Relaxed surfaces of CsKAl2Si2 (P4mm)

Miller indices refer to the conventional cell with roughly a = 4.3 Å, c = 8.8 Å. A slab's termination, or an adsorbate's site, needn't be the most stable one. Unless it was free, the lattice is the bulk crystal's, which may come from another functional.

A (001) slab (2 Al, 1 Cs, 1 K and 2 Si atoms), relaxed in RPBE with the first 4 atoms held:
6
Lattice="4.2982 0 0 0 4.2982 0 0 0 22.806" pbc="T T F"
K 0 0 6.936
Si 2.149 2.149 8.43
Al 2.149 0 9.929
Al 0 2.149 9.929
Si 0 0 11.407
Cs 2.149 2.149 13.351

A (001) slab with OH added as an adsorbate (4 Al, 2 Cs, 1 H, 2 K, 1 O and 4 Si atoms), relaxed in RPBE with the first 4 atoms held:
14
Lattice="4.2982 4.2982 0 -4.2982 4.2982 0 0 0 22.806" pbc="T T F"
Cs -2.149 2.149 6.952
Cs 2.149 2.149 6.952
Si 0 0 8.905
Si 0 4.298 8.905
Al -0.043 2.155 10.348
Al -2.149 4.279 10.346
Al 0.043 6.453 10.348
Al 2.149 4.36 10.36
Si 2.149 2.174 11.692
Si -2.149 2.157 11.897
K -4.199 4.368 13.335
K -0.099 4.368 13.335
O -2.149 6.226 13.541
H 2.149 2.753 14.066

A (001) slab with OH added as an adsorbate (4 Al, 2 Cs, 1 H, 2 K, 1 O and 4 Si atoms), relaxed in RPBE with the first 4 atoms held:
14
Lattice="4.2982 4.2982 0 -4.2982 4.2982 0 0 0 22.806" pbc="T T F"
Cs -2.149 2.149 6.952
Cs 2.149 2.149 6.952
Si 0 0 8.905
Si 0 4.298 8.905
Al -0.018 2.148 10.384
Al -2.15 4.28 10.384
Al 2.148 4.311 10.393
Al 0.013 6.446 10.393
Si 2.139 2.139 11.757
Si -2.144 2.154 11.893
K 4.222 4.222 13.955
K 0.111 4.409 14.119
O 2.545 2.545 15.107
H 2.434 2.434 16.067

A (001) slab (4 Al, 2 Cs, 2 K and 4 Si atoms), relaxed in RPBE with the first 8 atoms held:
12
Lattice="4.2982 4.2982 0 -4.2982 4.2982 0 0 0 22.806" pbc="T T F"
K 0 0 6.936
K 0 4.298 6.936
Si -2.149 2.149 8.43
Si 2.149 2.149 8.43
Al 0 2.149 9.929
Al -2.149 4.298 9.929
Al 2.149 4.298 9.929
Al 0 6.447 9.929
Si 0 0 11.408
Si 0 4.298 11.408
Cs -2.149 2.149 13.352
Cs 2.149 2.149 13.352
